Relaxed structures: ZrNCl on GaS

In the stack, the two sheets are strained by up to about 3% to share a cell.

The stack (Cl14Ga14N14S14Zr14), relaxed in r2SCAN+rVV10:
70
Lattice="9.4984 0 0 -4.7492 8.2259 0 0 0 28.2048" pbc="T T F"
S 4.07 0.784 7.005
S 0.678 1.96 7.007
S 6.785 3.133 7.005
S 3.393 4.31 7.005
S 0 5.484 7.007
S -3.391 6.659 7.007
S 2.713 7.833 7.007
Ga 0 0 8.077
Ga 6.105 1.173 8.076
Ga 2.713 2.352 8.076
Ga -0.683 3.527 8.077
Ga 5.43 4.701 8.076
Ga 2.036 5.871 8.077
Ga -1.353 7.054 8.077
Ga 6.104 1.174 10.52
Ga 2.715 2.352 10.52
Ga -0.683 3.525 10.519
Ga 5.43 4.7 10.52
Ga 2.037 5.873 10.519
Ga -1.356 7.055 10.52
Ga -4.749 8.225 10.522
S 4.069 0.783 11.595
S 0.683 1.959 11.587
S 6.786 3.129 11.593
S 3.394 4.314 11.589
S -0.002 5.483 11.578
S -3.393 6.657 11.594
S 2.711 7.836 11.591
Cl 5.741 0.953 14.961
Cl -0.373 2.129 14.969
Cl 3.02 3.299 14.968
Cl 6.415 4.483 14.964
Cl 0.313 5.656 14.978
Cl 3.705 6.826 14.964
Cl -2.403 8.006 14.962
Zr 7.773 0.562 16.769
Zr 1.668 1.737 16.77
Zr 5.059 2.911 16.771
Zr -1.047 4.089 16.772
Zr 2.345 5.263 16.771
Zr 5.738 6.437 16.77
Zr -0.368 7.613 16.771
N 0.31 0.17 17.23
N 3.703 1.345 17.23
N 7.094 2.521 17.231
N 0.989 3.695 17.23
N 4.381 4.869 17.23
N -1.726 6.047 17.23
N 1.667 7.222 17.231
N 7.773 0.561 18.946
N 1.667 1.737 18.945
N 5.059 2.912 18.946
N -1.047 4.088 18.946
N 2.345 5.262 18.946
N 5.737 6.437 18.946
N -0.369 7.613 18.946
Zr 0.309 0.169 19.406
Zr 3.702 1.346 19.406
Zr 7.095 2.519 19.406
Zr 0.988 3.695 19.406
Zr 4.38 4.87 19.406
Zr -1.726 6.046 19.407
Zr 1.666 7.22 19.407
Cl 5.738 0.953 21.212
Cl -0.369 2.129 21.211
Cl 3.023 3.305 21.212
Cl 6.417 4.478 21.212
Cl 0.31 5.654 21.212
Cl 3.702 6.829 21.212
Cl -2.404 8.004 21.211
